Relaxed crystal structures

MgBe2Se3 (Fdd2), relaxed in r2SCAN:
{"group": "Fdd2", "cell": {"a": 7.722, "b": 23.154, "c": 10.707}, "sites": [["Mg", "16b", 0.0022, 0.1711, 0], ["Be", "8a", 0, 0, 0.0011], ["Be", "8a", 0, 0, 0.4994], ["Be", "16b", 0.0015, 0.165, 0.4976], ["Se", "16b", 0.0025, 0.2607, 0.1356], ["Se", "16b", 0.0209, 0.4224, 0.622], ["Se", "16b", 0.0215, 0.0822, 0.6139]]}

Tl2ZrSe3 (P21/m), relaxed in HSEsol:
{"group": "P2_1/m", "cell": {"a": 8.05, "b": 3.887, "c": 10.662, "beta": 96.79}, "sites": [["Tl", "2e", 0.0634, 0.25, 0.1578], ["Tl", "2e", 0.7448, 0.25, 0.4951], ["Zr", "2e", 0.4099, 0.25, 0.8354], ["Se", "2e", 0.1293, 0.25, 0.6918], ["Se", "2e", 0.4484, 0.25, 0.2878], ["Se", "2e", 0.6942, 0.25, 0.0137]]}

HgGa2Se3 (P21/m), relaxed in r2SCAN:
{"group": "P2_1/m", "cell": {"a": 9.423, "b": 3.82, "c": 10.818, "beta": 98.85}, "sites": [["Hg", "2e", 0.0157, 0.25, 0.1295], ["Ga", "2e", 0.3842, 0.25, 0.9141], ["Ga", "2e", 0.4532, 0.25, 0.6076], ["Se", "2e", 0.255, 0.25, 0.7127], ["Se", "2e", 0.3787, 0.25, 0.376], ["Se", "2e", 0.6519, 0.25, 0.9485]]}

HgGa2Se3 (Pmma), relaxed in r2SCAN:
{"group": "Pmma", "cell": {"a": 12.572, "b": 3.906, "c": 6.598}, "sites": [["Hg", "2e", 0.25, 0, 0.5676], ["Ga", "4j", 0.0877, 0.5, 0.082], ["Se", "4i", 0.09, 0, 0.3034], ["Se", "2f", 0.25, 0.5, 0.8561]]}

Ba2ZnSe3 (Pnma), relaxed in r2SCAN:
{"group": "Pnma", "cell": {"a": 9.182, "b": 4.432, "c": 17.751}, "sites": [["Ba", "4c", 0.0837, 0.25, 0.2126], ["Ba", "4c", 0.252, 0.25, 0.9568], ["Zn", "4c", 0.137, 0.25, 0.636], ["Se", "4c", 0.1798, 0.25, 0.7731], ["Se", "4c", 0.3726, 0.25, 0.5709], ["Se", "4c", 0.4935, 0.25, 0.1022]]}

CdBe2Se3 (Cc), relaxed in r2SCAN:
{"group": "Cc", "cell": {"a": 6.684, "b": 11.696, "c": 6.612, "beta": 108.15}, "sites": [["Cd", "4a", 0, 0.0873, 0], ["Be", "4a", -0.0007, 0.4159, 0.9897], ["Be", "4a", 0.4922, 0.2415, 0.9879], ["Se", "4a", 0.3459, 0.3933, 0.0869], ["Se", "4a", 0.3516, 0.2274, 0.6245], ["Se", "4a", 0.4114, 0.0794, 0.1288]]}
